Relaxed point defects in Ga2TeSe (Pmma)

Each is one defect in a periodic cell, named by the atoms that it adds and removes. Nearby atoms may have rearranged, and its site needn't be the most stable one. Unless it was free, the lattice is the bulk crystal's, which may come from another functional.

Ga in place of one Se atom (Ga33Se15Te16, charge -3), loosely relaxed in r2SCAN+rVV10:
64
Lattice="0 7.8442 -6.7574 0 -7.8442 -6.7574 -16.6655 0 0" pbc="T T T"
Te -6.695 0.002 -11.391
Te -1.477 -0.004 -11.389
Ga -13.905 0.264 -11.345
Ga -11.415 0.013 -11.204
Ga -5.361 -3.928 -9.074
Ga -2.921 -3.926 -9.082
Ga -5.382 -0.006 -9.066
Ga -2.933 -0.015 -9.131
Ga -5.384 3.926 -9.079
Ga -2.932 3.947 -9.138
Te -14.974 -3.902 -8.98
Te -9.961 -3.953 -8.879
Te -9.967 -0.006 -8.886
Te -9.945 3.924 -8.89
Te -14.962 -0.031 -8.821
Te -14.972 3.946 -8.82
Se -6.444 -5.883 -7.97
Se -1.799 -5.881 -8.011
Se -6.492 -1.983 -8.005
Se -1.836 -1.961 -8.002
Se -6.503 1.961 -7.992
Se -1.864 1.966 -8.021
Se -6.49 5.902 -8.002
Se -1.834 5.887 -7.998
Ga -11.457 -5.88 -7.702
Ga -13.692 -2.004 -7.69
Ga -11.265 -1.979 -7.703
Ga -13.698 1.961 -7.71
Ga -11.267 1.969 -7.713
Ga -13.691 5.912 -7.688
Ga -11.263 5.879 -7.702
Ga -13.935 -5.878 -7.448
Ga -5.305 -5.884 -5.76
Ga -2.85 -5.885 -5.764
Ga -5.36 -1.973 -5.804
Ga -2.926 -2.007 -5.781
Ga -5.377 1.969 -5.802
Ga -2.95 1.968 -5.815
Ga -5.359 5.885 -5.8
Ga -2.925 5.923 -5.778
Ga -15.455 -5.885 -5.519
Se -10.2 -5.887 -5.527
Se -14.78 -1.975 -5.508
Se -10.131 -1.987 -5.513
Se -14.75 1.959 -5.491
Se -10.128 1.959 -5.518
Se -14.775 5.885 -5.504
Se -10.128 5.907 -5.513
Ga -13.905 -4.194 -4.579
Te -6.706 -3.927 -4.637
Te -1.472 -3.923 -4.636
Te -6.685 -0.002 -4.619
Te -1.622 0.002 -4.638
Te -6.702 3.926 -4.619
Te -1.606 3.923 -4.643
Ga -13.666 -0.045 -4.499
Ga -11.236 -0.024 -4.462
Ga -11.233 3.944 -4.457
Ga -13.665 3.958 -4.483
Ga -11.413 -3.94 -4.438
Ga -5.361 0.005 -2.304
Ga -2.923 0.007 -2.31
Te -14.954 -0.02 -2.222
Te -9.975 0.021 -2.116

Ga in place of one Se atom (Ga33Se15Te16, charge +2, atomic moments summing to 0.6 μB), loosely relaxed in r2SCAN+rVV10:
64
Lattice="0 7.8442 -6.7574 0 -7.8442 -6.7574 -16.6655 0 0" pbc="T T T"
Ga -15.957 2.009 -11.744
Ga -13.664 0.018 -11.506
Te -6.679 -0.014 -11.401
Te -1.616 0.063 -11.449
Ga -11.208 -0.006 -11.206
Ga -5.346 -3.918 -9.073
Ga -2.908 -3.91 -9.081
Te -15.008 0.026 -9.083
Ga -5.328 0.005 -9.121
Ga -2.879 0.02 -9.061
Ga -5.357 3.916 -9.083
Ga -2.923 3.893 -9.036
Te -10.042 -3.95 -8.852
Te -9.967 -0.015 -8.878
Te -15.073 3.87 -8.941
Te -10.009 3.907 -8.888
Te -15.002 -4.106 -8.682
Se -6.499 -5.881 -8.051
Se -1.818 -5.9 -8.028
Se -6.455 -1.941 -8.04
Se -1.757 -1.946 -8.041
Se -6.437 1.945 -8.025
Se -1.76 1.963 -7.999
Se -6.448 5.879 -8.01
Se -1.78 5.868 -8.046
Ga -13.746 -1.986 -7.784
Ga -11.324 -1.943 -7.726
Ga -13.727 1.911 -7.738
Ga -11.306 1.934 -7.695
Ga -13.754 5.85 -7.696
Ga -11.326 5.858 -7.703
Ga -11.268 -5.944 -7.643
Ga -13.715 -6.177 -7.345
Ga -3.019 -5.877 -5.893
Ga -2.936 -1.866 -5.89
Ga -2.884 5.828 -5.862
Ga -5.428 -5.894 -5.849
Ga -5.362 -1.943 -5.839
Ga -5.327 1.958 -5.821
Ga -2.901 1.97 -5.8
Ga -5.325 5.902 -5.818
Se -10.073 -5.9 -5.499
Se -14.873 -1.886 -5.537
Se -10.237 -1.946 -5.511
Se -14.911 1.937 -5.539
Se -10.191 1.943 -5.501
Se -14.851 5.799 -5.478
Se -10.207 5.826 -5.508
Te -1.705 -3.92 -4.679
Te -6.659 -3.902 -4.647
Te -6.67 0.01 -4.649
Te -1.583 0.004 -4.634
Te -6.628 3.929 -4.649
Te -1.567 3.927 -4.623
Ga -11.207 -3.98 -4.487
Ga -13.657 -3.665 -4.397
Ga -11.33 0.02 -4.421
Ga -13.768 0.073 -4.4
Ga -13.767 3.808 -4.365
Ga -11.325 3.879 -4.419
Ga -5.367 -0.001 -2.339
Ga -2.934 -0.022 -2.348
Te -15.105 -0.032 -2.056
Te -10.002 -0.042 -2.126

Ga in place of one Se atom (Ga33Se15Te16, charge -2, atomic moments summing to 0.5 μB), relaxed in r2SCAN+rVV10:
64
Lattice="0 7.8442 -6.7574 0 -7.8442 -6.7574 -16.6655 0 0" pbc="T T T"
Te -6.662 0.007 -11.395
Te -1.52 -0.003 -11.404
Ga -11.453 -0.026 -11.17
Ga -13.926 0.082 -11.22
Ga -5.33 -3.925 -9.085
Ga -2.889 -3.926 -9.084
Ga -5.334 -0.003 -9.08
Ga -2.89 -0.003 -9.111
Ga -5.334 3.924 -9.091
Ga -2.887 3.929 -9.104
Te -15.04 -3.87 -8.993
Te -9.987 -3.96 -8.877
Te -9.991 -0.004 -8.883
Te -9.978 3.922 -8.888
Te -15.025 -0.044 -8.779
Te -15.041 3.959 -8.779
Se -6.438 -5.879 -7.996
Se -1.773 -5.883 -8.013
Se -6.443 -1.971 -8.007
Se -1.794 -1.96 -8.016
Se -6.454 1.962 -8.013
Se -1.806 1.959 -8.01
Se -6.44 5.89 -8.005
Se -1.792 5.888 -8.007
Ga -11.495 -5.881 -7.73
Ga -13.718 -2.016 -7.672
Ga -11.288 -1.982 -7.706
Ga -13.72 1.963 -7.72
Ga -11.287 1.966 -7.704
Ga -13.72 5.924 -7.678
Ga -11.291 5.883 -7.702
Ga -13.966 -5.882 -7.647
Ga -5.309 -5.878 -5.795
Ga -2.866 -5.876 -5.795
Ga -5.327 -1.978 -5.801
Ga -2.894 -1.981 -5.808
Ga -5.351 1.969 -5.809
Ga -2.929 1.969 -5.818
Ga -5.33 5.881 -5.797
Ga -2.898 5.893 -5.8
Ga -15.015 -5.881 -5.501
Se -10.327 -5.889 -5.51
Se -10.177 -1.982 -5.507
Se -14.849 -1.947 -5.507
Se -14.783 1.956 -5.503
Se -10.157 1.963 -5.507
Se -14.842 5.86 -5.508
Se -10.175 5.902 -5.506
Te -6.679 -3.933 -4.638
Te -1.511 -3.918 -4.637
Te -6.651 -0.004 -4.626
Te -1.599 0.009 -4.647
Te -6.678 3.924 -4.627
Te -1.585 3.915 -4.644
Ga -13.924 -4.005 -4.451
Ga -13.707 -0.034 -4.496
Ga -11.276 -0.014 -4.458
Ga -13.707 3.944 -4.489
Ga -11.449 -3.904 -4.411
Ga -11.274 3.938 -4.446
Ga -5.328 0.007 -2.309
Ga -2.89 0.005 -2.318
Te -15.031 -0.055 -2.236
Te -10.009 0.027 -2.118

Te in place of one Ga atom (Ga31Se16Te17, charge +1), relaxed in r2SCAN+rVV10:
64
Lattice="0 7.8442 -6.7574 0 -7.8442 -6.7574 -16.6655 0 0" pbc="T T T"
Ga -13.821 -0.098 -11.371
Te -6.675 0.006 -11.383
Te -1.636 -0.004 -11.368
Ga -11.37 0.001 -11.266
Ga -5.37 -3.92 -9.061
Ga -2.93 -3.918 -9.069
Ga -5.384 0.001 -9.057
Ga -2.947 0.006 -9.052
Ga -5.387 3.922 -9.073
Ga -2.948 3.914 -9.066
Te -9.929 -0.111 -8.954
Te -9.915 4.032 -8.963
Te -15.09 -3.889 -8.914
Te -9.986 -3.929 -8.868
Te -15.001 -0.027 -8.94
Te -15.005 3.944 -8.939
Te -13.062 1.962 -8.814
Se -6.484 -5.881 -7.994
Se -1.82 -5.881 -7.993
Se -6.488 -1.961 -7.99
Se -1.817 -1.948 -7.996
Se -6.504 1.963 -7.993
Se -1.825 1.963 -7.996
Se -6.487 5.882 -7.99
Se -1.815 5.866 -8.003
Ga -13.786 -5.885 -7.753
Ga -11.352 -5.882 -7.725
Ga -13.709 -2.015 -7.699
Ga -11.287 -1.999 -7.657
Ga -13.711 5.936 -7.704
Ga -11.289 5.907 -7.664
Ga -10.648 1.964 -7.582
Ga -5.359 -5.876 -5.801
Ga -2.932 -5.874 -5.798
Ga -5.361 -1.969 -5.797
Ga -2.934 -1.957 -5.794
Ga -5.371 1.968 -5.797
Ga -2.944 1.969 -5.8
Ga -5.361 5.879 -5.797
Ga -2.934 5.87 -5.802
Se -14.899 -5.88 -5.552
Se -14.942 -1.872 -5.592
Se -14.853 1.963 -5.576
Se -14.939 5.801 -5.592
Se -10.237 -5.881 -5.513
Se -10.162 -1.947 -5.488
Se -10.168 5.874 -5.49
Se -10.137 1.958 -5.307
Te -6.693 -3.927 -4.629
Te -1.616 -3.915 -4.609
Ga -13.822 -3.817 -4.607
Te -6.668 -0.004 -4.615
Te -1.633 0.007 -4.616
Te -6.684 3.926 -4.613
Te -1.617 3.92 -4.622
Ga -11.37 -3.917 -4.507
Ga -13.812 0.095 -4.509
Ga -13.811 3.83 -4.506
Ga -11.38 -0.069 -4.393
Ga -11.378 3.989 -4.39
Ga -5.371 -0.001 -2.293
Ga -2.933 -0.003 -2.296
Te -15.087 -0.032 -2.158
Te -9.995 0.003 -2.108

Te in place of one Ga atom (Ga31Se16Te17, charge +3), loosely relaxed in r2SCAN+rVV10:
64
Lattice="0 7.8442 -6.7574 0 -7.8442 -6.7574 -16.6655 0 0" pbc="T T T"
Te -6.665 -0.009 -11.364
Te -1.635 -0.016 -11.35
Ga -13.706 -0.004 -11.307
Ga -11.264 0.015 -11.27
Ga -5.388 -3.916 -9.073
Ga -2.942 -3.917 -9.063
Ga -5.374 3.913 -9.052
Te -15.127 -0.119 -8.995
Te -9.899 -0.095 -8.979
Ga -5.379 0.006 -9.049
Ga -2.945 0.008 -9.043
Ga -2.94 3.908 -9.043
Te -15.113 4.023 -8.972
Te -9.879 4.031 -8.99
Te -15.115 -3.913 -8.861
Te -9.977 -3.936 -8.914
Se -6.449 -5.881 -7.978
Se -1.861 -5.88 -7.973
Se -6.466 -1.957 -7.982
Se -1.847 -1.959 -7.98
Se -6.493 1.961 -7.991
Se -1.823 1.956 -7.976
Se -6.469 5.876 -7.986
Se -1.841 5.88 -7.984
Ga -10.848 1.975 -7.812
Ga -13.741 -5.876 -7.71
Ga -11.312 -5.88 -7.737
Ga -13.716 -2.017 -7.678
Ga -11.283 -1.981 -7.725
Te -13.695 1.944 -7.743
Ga -13.697 5.932 -7.684
Ga -11.267 5.914 -7.739
Ga -5.375 -5.887 -5.773
Ga -2.922 -5.884 -5.764
Ga -2.936 -1.951 -5.773
Ga -5.38 -1.947 -5.776
Ga -5.39 1.966 -5.792
Ga -2.962 1.965 -5.793
Ga -5.38 5.865 -5.784
Ga -2.935 5.871 -5.782
Se -10.152 -5.879 -5.557
Se -14.871 -5.879 -5.514
Se -14.887 -1.952 -5.511
Se -10.172 -1.936 -5.544
Se -10.217 1.967 -5.498
Se -14.883 5.875 -5.524
Se -10.173 5.878 -5.547
Se -15.018 1.968 -5.297
Te -6.67 -3.92 -4.604
Te -1.627 -3.909 -4.593
Te -6.692 0.008 -4.607
Te -1.646 0.02 -4.601
Te -6.708 3.919 -4.613
Te -1.634 3.906 -4.61
Ga -13.701 -3.918 -4.534
Ga -11.26 -3.921 -4.515
Ga -13.762 -0.032 -4.387
Ga -11.323 -0.027 -4.448
Ga -13.759 3.961 -4.385
Ga -11.318 3.964 -4.445
Ga -5.387 -0.005 -2.299
Ga -2.942 -0.002 -2.289
Te -9.97 0.029 -2.165
Te -15.102 -0.012 -2.097

Te in place of one Ga atom (Ga31Se16Te17, charge -1), loosely relaxed in r2SCAN+rVV10:
64
Lattice="0 7.8442 -6.7574 0 -7.8442 -6.7574 -16.6655 0 0" pbc="T T T"
Te -6.672 0.01 -11.399
Te -1.664 0.012 -11.422
Ga -13.855 -0.094 -11.124
Ga -11.39 0.014 -11.142
Ga -5.374 -3.919 -9.084
Ga -2.937 -3.934 -9.084
Te -15.547 -0.351 -9.142
Ga -5.364 0.001 -9.076
Ga -2.931 -0.001 -9.072
Ga -5.382 3.931 -9.091
Ga -2.946 3.918 -9.087
Te -9.649 4.208 -9.057
Te -15.039 -4.016 -8.874
Te -10.13 -3.827 -8.865
Te -9.839 -0.022 -8.925
Te -14.878 3.694 -8.818
Te -12.992 1.68 -8.417
Se -6.499 -5.874 -8.018
Se -1.817 -5.891 -8.012
Se -6.473 -1.956 -8.005
Se -1.86 -1.977 -7.986
Se -6.465 1.966 -7.996
Se -1.837 1.969 -8.004
Se -6.455 5.908 -8.002
Se -1.82 5.865 -8.017
Ga -13.92 -1.881 -7.795
Ga -13.767 -5.967 -7.705
Ga -11.359 -5.844 -7.688
Ga -11.464 -1.806 -7.748
Ga -10.617 2.232 -7.739
Ga -13.616 5.763 -7.723
Ga -11.201 5.922 -7.747
Ga -5.365 -5.87 -5.831
Ga -2.948 -5.865 -5.825
Ga -5.357 -1.957 -5.806
Ga -2.942 -1.964 -5.779
Ga -5.35 1.981 -5.787
Ga -2.922 1.974 -5.789
Ga -5.355 5.878 -5.797
Ga -2.938 5.861 -5.815
Se -10.295 -1.868 -5.574
Se -14.814 5.792 -5.612
Se -14.817 -5.9 -5.491
Se -10.243 -5.885 -5.485
Se -14.841 -1.94 -5.498
Se -10.208 5.902 -5.503
Se -15.1 1.946 -5.405
Se -10.02 2.045 -5.399
Te -6.688 -3.921 -4.66
Te -1.601 -3.926 -4.622
Te -6.678 0.005 -4.637
Te -1.61 -0.005 -4.629
Te -6.706 3.935 -4.627
Te -1.596 3.937 -4.622
Ga -13.726 -3.913 -4.451
Ga -13.833 0.132 -4.512
Ga -11.378 0.107 -4.503
Ga -13.84 3.781 -4.503
Ga -11.385 3.94 -4.476
Ga -11.284 -3.881 -4.422
Ga -5.359 0.022 -2.323
Ga -2.923 -0.006 -2.322
Te -10.01 0.121 -2.178
Te -14.991 -0.16 -2.114

Te in place of one Ga atom (Ga31Se16Te17, charge -3), loosely relaxed in r2SCAN+rVV10:
64
Lattice="0 7.8442 -6.7574 0 -7.8442 -6.7574 -16.6655 0 0" pbc="T T T"
Te -13.108 0.165 -11.421
Ga -10.681 0.014 -11.311
Te -6.625 0.001 -11.326
Te -1.567 0.005 -11.341
Ga -2.945 -3.954 -9.018
Te -14.847 -3.95 -8.963
Te -10.168 -3.889 -8.981
Ga -5.37 -3.944 -9.014
Ga -5.317 0.002 -9.006
Ga -2.874 -0.002 -9.024
Te -14.881 3.876 -8.99
Te -10.198 3.895 -8.978
Ga -5.369 3.945 -9.008
Ga -2.946 3.953 -9.012
Te -9.744 -0.001 -8.821
Te -15.514 -0.023 -8.636
Se -1.817 -5.902 -7.957
Se -1.815 5.901 -7.956
Se -6.481 -5.897 -7.931
Se -6.456 -1.959 -7.949
Se -1.835 -2.001 -7.942
Se -6.454 1.962 -7.943
Se -1.835 1.998 -7.941
Se -6.482 5.898 -7.931
Ga -13.876 -1.807 -7.79
Ga -11.413 -1.831 -7.823
Ga -13.868 1.759 -7.8
Ga -11.411 1.824 -7.823
Ga -11.34 -5.865 -7.625
Ga -11.378 5.881 -7.627
Ga -13.814 5.867 -7.526
Ga -13.765 -5.984 -7.412
Se -15.463 -5.416 -5.824
Se -15.388 5.475 -5.785
Ga -5.327 -5.858 -5.74
Ga -2.894 -5.87 -5.736
Se -9.814 -5.743 -5.67
Ga -5.349 -1.953 -5.743
Ga -2.926 -1.956 -5.735
Ga -5.347 1.961 -5.736
Ga -2.923 1.972 -5.732
Se -9.869 5.753 -5.665
Ga -5.323 5.863 -5.742
Ga -2.889 5.873 -5.734
Se -10.268 -1.96 -5.596
Se -10.268 1.96 -5.591
Se -14.774 -1.938 -5.481
Se -14.776 1.924 -5.491
Ga -13.828 -4.13 -4.628
Ga -11.368 -4.054 -4.635
Te -6.682 -3.905 -4.562
Te -6.705 0.001 -4.582
Te -1.581 0.005 -4.583
Te -6.687 3.917 -4.567
Ga -11.378 4.031 -4.615
Ga -13.84 4.081 -4.609
Te -1.605 -3.893 -4.538
Ga -11.321 -0.002 -4.474
Te -1.588 3.903 -4.538
Ga -13.725 -0.005 -4.449
Ga -5.367 0 -2.272
Ga -2.927 0 -2.285
Te -14.958 -0.01 -2.102
Te -10.074 -0.004 -2.128

Te in place of one Ga atom (Ga31Se16Te17, charge -5), loosely relaxed in r2SCAN+rVV10:
64
Lattice="0 7.8442 -6.7574 0 -7.8442 -6.7574 -16.6655 0 0" pbc="T T T"
Te -6.557 -0.157 -11.339
Ga -10.525 -0.02 -11.308
Te -1.667 0.141 -11.306
Te -12.943 0.086 -11.148
Ga -5.358 -3.984 -9.032
Te -14.801 -3.937 -9.008
Te -10.182 -3.932 -8.998
Ga -2.93 -3.856 -9.021
Ga -5.377 0.034 -8.958
Te -14.839 3.863 -9.043
Te -10.183 3.868 -9.009
Ga -5.381 3.852 -8.96
Ga -2.95 3.956 -9.006
Ga -2.938 0.143 -8.948
Te -9.613 -0.046 -8.796
Te -15.532 -0.039 -8.672
Se -6.619 1.949 -8.017
Se -1.707 2.078 -8.023
Se -1.892 5.956 -7.956
Se -6.487 -5.902 -7.889
Se -1.891 -5.849 -7.913
Se -6.444 -1.984 -7.933
Ga -13.834 -1.77 -7.858
Ga -11.384 -1.814 -7.892
Ga -13.823 1.707 -7.889
Ga -11.371 1.745 -7.905
Se -1.982 -1.871 -7.836
Se -6.425 5.807 -7.834
Ga -11.361 -5.912 -7.611
Ga -13.775 5.838 -7.608
Ga -11.343 5.854 -7.634
Ga -13.79 -5.928 -7.524
Se -15.371 -5.506 -5.809
Ga -5.288 1.402 -5.848
Ga -3.032 2.543 -5.848
Se -15.275 5.562 -5.796
Ga -5.368 -5.926 -5.698
Ga -2.962 -5.753 -5.707
Se -9.777 -5.749 -5.718
Ga -5.25 5.591 -5.666
Se -9.801 5.696 -5.7
Ga -2.835 5.855 -5.655
Se -10.271 -1.982 -5.633
Ga -5.505 -1.889 -5.635
Ga -3.087 -1.666 -5.644
Se -14.735 1.928 -5.559
Se -10.263 1.926 -5.633
Se -14.753 -1.939 -5.542
Ga -13.794 -4.108 -4.695
Ga -11.341 -4.083 -4.661
Ga -13.786 4.07 -4.672
Te -1.718 -3.71 -4.582
Te -1.707 0.288 -4.572
Te -6.621 3.644 -4.562
Ga -11.335 4.006 -4.649
Te -6.701 -4.009 -4.521
Ga -13.712 -0.007 -4.495
Ga -11.309 -0.026 -4.51
Te -7.092 -0.236 -4.337
Te -1.313 4.171 -4.324
Ga -5.465 -0.054 -2.26
Ga -3.016 0.083 -2.3
Te -14.95 -0.024 -2.155
Te -10.091 -0.016 -2.136

Te in place of one Ga atom (Ga31Se16Te17, charge -2, atomic moments summing to 0.6 μB), loosely relaxed in r2SCAN+rVV10:
64
Lattice="0 7.8442 -6.7574 0 -7.8442 -6.7574 -16.6655 0 0" pbc="T T T"
Te -6.635 -0.002 -11.317
Te -1.619 0.007 -11.324
Te -13.148 0.447 -11.272
Ga -10.71 -0.024 -11.196
Te -10.13 -3.951 -8.951
Te -14.908 -3.904 -9.042
Ga -5.372 -3.933 -9
Ga -2.938 -3.938 -9.012
Ga -5.355 -0.001 -8.981
Ga -2.917 -0.002 -9.001
Te -14.907 3.864 -9.029
Te -10.165 3.898 -8.964
Ga -5.377 3.934 -8.991
Ga -2.946 3.936 -8.995
Te -15.227 -0.048 -8.879
Te -9.715 -0.024 -8.761
Se -6.491 -5.89 -7.931
Se -1.826 -5.897 -7.946
Se -6.478 -1.969 -7.928
Se -1.826 -1.975 -7.932
Se -6.478 1.965 -7.925
Se -1.827 1.97 -7.929
Se -6.498 5.889 -7.924
Se -1.816 5.89 -7.942
Ga -13.762 -1.89 -7.787
Ga -11.319 -1.902 -7.768
Ga -13.786 1.818 -7.799
Ga -11.344 1.842 -7.787
Ga -13.84 -5.878 -7.607
Ga -11.389 -5.904 -7.619
Ga -13.834 5.844 -7.616
Ga -11.395 5.873 -7.649
Se -15.436 -5.426 -5.877
Ga -5.351 -5.859 -5.739
Ga -2.923 -5.864 -5.735
Ga -5.368 -1.963 -5.725
Ga -2.943 -1.956 -5.733
Ga -5.363 1.968 -5.723
Ga -2.937 1.967 -5.725
Se -15.264 5.575 -5.745
Ga -5.344 5.858 -5.737
Ga -2.915 5.869 -5.733
Se -9.895 -5.795 -5.636
Se -10.201 -1.974 -5.561
Se -14.817 -1.915 -5.566
Se -10.218 1.949 -5.562
Se -9.95 5.769 -5.629
Se -14.811 1.901 -5.55
Ga -13.827 -4.098 -4.674
Ga -13.814 4.023 -4.669
Ga -11.368 -4.026 -4.606
Te -6.7 0.002 -4.56
Te -1.61 0.001 -4.565
Ga -11.356 3.969 -4.573
Te -6.694 -3.918 -4.544
Te -1.627 -3.898 -4.534
Ga -13.724 -0.02 -4.502
Ga -11.311 -0.018 -4.488
Te -6.699 3.921 -4.549
Te -1.6 3.909 -4.544
Ga -2.937 -0.007 -2.258
Te -14.982 -0.016 -2.171
Ga -5.376 -0.004 -2.247
Te -10.09 -0.011 -2.126

Se in place of one Ga atom (Ga31Se17Te16, charge +1), relaxed in r2SCAN+rVV10:
64
Lattice="0 7.8442 -6.7574 0 -7.8442 -6.7574 -16.6655 0 0" pbc="T T T"
Te -6.674 0.005 -11.368
Ga -13.666 -0.008 -11.297
Ga -11.235 -0.009 -11.313
Te -1.625 -0.001 -11.339
Te -10.007 -3.956 -8.984
Ga -5.373 -3.921 -9.038
Ga -2.934 -3.917 -9.022
Te -9.914 -0.096 -9.007
Ga -5.384 0.001 -9.045
Ga -2.949 0.009 -9.033
Ga -5.384 3.921 -9.043
Ga -2.947 3.912 -9.027
Te -9.906 4.021 -9.006
Te -14.933 -0.002 -8.922
Te -14.945 3.924 -8.912
Te -15.089 -3.849 -8.816
Se -6.487 -5.884 -7.974
Se -1.815 -5.886 -7.966
Se -6.494 -1.96 -7.977
Se -1.821 -1.942 -7.966
Ga -11.024 1.963 -7.951
Se -6.499 1.96 -7.974
Se -1.816 1.957 -7.968
Se -6.492 5.887 -7.976
Se -1.819 5.871 -7.969
Se -13.549 1.962 -7.853
Ga -11.336 -5.882 -7.765
Ga -11.264 -1.993 -7.752
Ga -11.267 5.911 -7.75
Ga -13.769 -5.874 -7.708
Ga -13.679 -2 -7.623
Ga -13.684 5.927 -7.626
Ga -5.355 -5.88 -5.785
Ga -2.928 -5.883 -5.771
Ga -5.367 -1.962 -5.785
Ga -2.943 -1.958 -5.769
Ga -5.36 1.964 -5.784
Ga -2.935 1.959 -5.772
Ga -5.367 5.882 -5.783
Ga -2.943 5.889 -5.772
Se -10.142 -5.879 -5.6
Se -10.163 -1.912 -5.565
Se -10.302 1.963 -5.622
Se -10.164 5.841 -5.565
Se -14.847 -5.879 -5.489
Se -14.87 -1.961 -5.475
Se -14.869 5.883 -5.475
Se -15.202 1.956 -5.127
Te -6.678 -3.925 -4.609
Te -1.623 -3.917 -4.578
Te -6.673 0.004 -4.605
Te -1.641 -0.008 -4.585
Te -6.678 3.92 -4.598
Te -1.645 3.934 -4.588
Ga -13.67 -3.91 -4.522
Ga -11.236 -3.905 -4.549
Ga -11.405 -0.003 -4.512
Ga -11.408 3.931 -4.511
Ga -13.851 0.075 -4.413
Ga -13.855 3.84 -4.41
Ga -5.375 0.001 -2.284
Ga -2.937 -0.004 -2.269
Te -10.012 0.032 -2.224
Te -15.084 -0.06 -2.059

Se in place of one Ga atom (Ga31Se17Te16, charge -1), loosely relaxed in r2SCAN+rVV10:
64
Lattice="0 7.8442 -6.7574 0 -7.8442 -6.7574 -16.6655 0 0" pbc="T T T"
Te -6.657 -0.01 -11.359
Te -1.616 -0.009 -11.349
Ga -10.803 0.05 -11
Se -13.02 -0.74 -10.933
Te -14.772 0.005 -9.2
Ga -2.922 3.917 -9.057
Te -14.969 -3.923 -8.966
Ga -5.377 -3.945 -9.024
Ga -2.944 -3.948 -9.027
Ga -5.375 -0.006 -9.03
Ga -2.941 -0.006 -9.047
Te -14.97 3.891 -9.005
Ga -5.357 3.929 -9.039
Te -10.106 -3.924 -8.897
Te -10.053 4.006 -8.863
Te -9.713 0.024 -8.654
Se -6.503 -5.897 -7.957
Se -1.82 -5.901 -7.966
Se -6.474 -1.976 -7.957
Se -1.827 -1.963 -7.978
Se -1.821 1.944 -7.973
Se -6.468 1.972 -7.965
Se -6.48 5.881 -7.963
Se -1.825 5.878 -7.979
Ga -13.626 1.975 -7.801
Ga -13.716 -1.939 -7.741
Ga -11.282 -1.9 -7.688
Ga -11.21 1.974 -7.668
Ga -13.824 -5.89 -7.6
Ga -11.4 -5.887 -7.642
Ga -13.877 5.853 -7.619
Ga -11.426 5.934 -7.612
Ga -5.355 -5.873 -5.771
Ga -2.929 -5.89 -5.766
Ga -5.365 -1.965 -5.753
Ga -2.94 -1.972 -5.774
Ga -2.947 1.935 -5.773
Ga -5.372 1.952 -5.756
Se -15.336 5.485 -5.764
Ga -5.346 5.857 -5.77
Ga -2.92 5.863 -5.768
Se -14.845 1.808 -5.667
Se -15.035 -5.795 -5.574
Se -14.866 -1.941 -5.571
Se -10.113 -5.817 -5.497
Se -10.168 -1.959 -5.476
Se -10.087 5.858 -5.51
Se -10.183 1.991 -5.447
Ga -13.811 -3.999 -4.613
Te -6.692 -3.927 -4.583
Te -1.607 -3.923 -4.601
Te -6.703 -0.007 -4.585
Te -1.625 -0.017 -4.595
Ga -13.889 3.936 -4.646
Te -6.693 3.916 -4.582
Te -1.641 3.885 -4.574
Ga -13.734 -0.04 -4.502
Ga -11.427 3.976 -4.478
Ga -11.369 -3.897 -4.445
Ga -11.309 0.003 -4.44
Ga -5.377 -0.001 -2.279
Ga -2.94 -0.007 -2.284
Te -15.023 0.005 -2.175
Te -10.066 0.012 -2.084

Se in place of one Ga atom (Ga31Se17Te16, charge -3), loosely relaxed in r2SCAN+rVV10:
64
Lattice="0 7.8442 -6.7574 0 -7.8442 -6.7574 -16.6655 0 0" pbc="T T T"
Se -13.014 0.06 -11.664
Ga -10.731 0.075 -11.479
Te -6.627 0.004 -11.255
Te -1.589 0.013 -11.279
Te -10.203 -3.882 -9.071
Te -14.923 3.837 -9.062
Te -14.78 -4.067 -8.988
Ga -2.925 -3.935 -8.956
Te -9.871 0.006 -8.969
Ga -2.875 0.002 -8.95
Te -10.175 3.914 -9.05
Ga -5.357 -3.923 -8.946
Te -15.361 -0.045 -8.895
Ga -5.32 0.008 -8.929
Ga -5.358 3.938 -8.937
Ga -2.929 3.943 -8.937
Se -6.483 -5.88 -7.878
Se -1.827 -5.898 -7.887
Se -6.466 -1.951 -7.876
Se -1.813 -1.983 -7.87
Ga -13.924 -1.887 -7.873
Ga -11.465 -1.85 -7.871
Ga -13.866 1.746 -7.855
Ga -11.42 1.877 -7.879
Se -6.459 1.964 -7.866
Se -1.812 1.986 -7.866
Se -6.479 5.892 -7.865
Se -1.815 5.907 -7.889
Ga -11.352 -5.834 -7.735
Ga -11.407 5.881 -7.722
Ga -13.853 5.772 -7.644
Ga -13.559 -6.465 -6.94
Se -15.404 -5.4 -5.861
Se -15.377 5.565 -5.827
Ga -5.347 -5.853 -5.68
Ga -2.922 -5.873 -5.677
Se -9.817 -5.706 -5.728
Se -10.252 -1.939 -5.676
Ga -5.353 -1.948 -5.672
Ga -2.931 -1.949 -5.675
Se -10.252 1.994 -5.676
Ga -5.338 1.97 -5.661
Ga -2.909 1.991 -5.656
Se -9.893 5.803 -5.749
Ga -5.323 5.868 -5.675
Ga -2.89 5.87 -5.665
Se -14.824 1.933 -5.582
Se -14.81 -1.878 -5.539
Ga -13.844 -4.014 -4.702
Ga -11.364 -4.002 -4.694
Ga -11.433 4.058 -4.724
Ga -11.32 0.029 -4.572
Ga -13.917 4.093 -4.644
Te -6.683 -3.901 -4.487
Te -1.62 -3.901 -4.485
Ga -13.728 0.05 -4.492
Te -6.701 0.011 -4.513
Te -1.595 0.007 -4.501
Te -6.685 3.924 -4.494
Te -1.556 3.92 -4.468
Te -10.085 -0.006 -2.223
Ga -5.377 0.002 -2.2
Ga -2.941 0.003 -2.207
Te -14.9 0.013 -2.099
